Relaxed point defects in HfPa3Cu2Au6 (P6/mmm)

Each is one defect in a periodic cell, named by the atoms that it adds and removes. Nearby atoms may have rearranged, and its site needn't be the most stable one. Unless it was free, the lattice is the bulk crystal's, which may come from another functional.

One Cu vacancy (Au24Cu7Hf4Pa12, net moment 13 μB), relaxed in r2SCAN:
47
Lattice="-9.3284 0 0 4.6642 -8.0786 0 0 0 12.4251" pbc="T T T"
Pa -6.98 -4.03 0.007
Pa -2.349 -4.03 0.007
Pa -4.664 -0.019 0.007
Au -2.306 -6.717 1.553
Au 2.306 -6.717 1.553
Cu 0 -5.386 1.553
Au -4.664 -5.284 1.553
Au 0 -2.723 1.553
Au -6.908 -1.397 1.553
Au -2.42 -1.397 1.553
Pa -6.98 -4.03 3.1
Pa -2.349 -4.03 3.1
Pa -4.664 -0.019 3.1
Hf 0 0 3.161
Au -2.294 -6.71 4.636
Au 2.294 -6.71 4.636
Cu 0 -5.386 4.62
Au 0 -2.736 4.636
Au -4.664 -5.328 4.651
Au -6.947 -1.375 4.651
Au -2.382 -1.375 4.651
Cu -4.664 -2.693 4.8
Pa 0 -8.063 6.212
Pa -2.319 -4.047 6.212
Pa 2.319 -4.047 6.212
Hf 0 0 6.263
Au -2.289 -6.707 7.766
Au 2.289 -6.707 7.766
Cu 0 -5.386 7.766
Au -4.664 -5.334 7.766
Cu -4.664 -2.693 7.766
Au 0 -2.742 7.766
Au -6.951 -1.372 7.766
Au -2.377 -1.372 7.766
Pa 0 -8.063 9.319
Pa -2.319 -4.047 9.319
Pa 2.319 -4.047 9.319
Hf 0 0 9.268
Cu -4.664 -2.693 10.731
Au -2.294 -6.71 10.895
Au 2.294 -6.71 10.895
Cu 0 -5.386 10.911
Au -4.664 -5.328 10.88
Au 0 -2.736 10.895
Au -6.947 -1.375 10.88
Au -2.382 -1.375 10.88
Hf 0 0 12.37
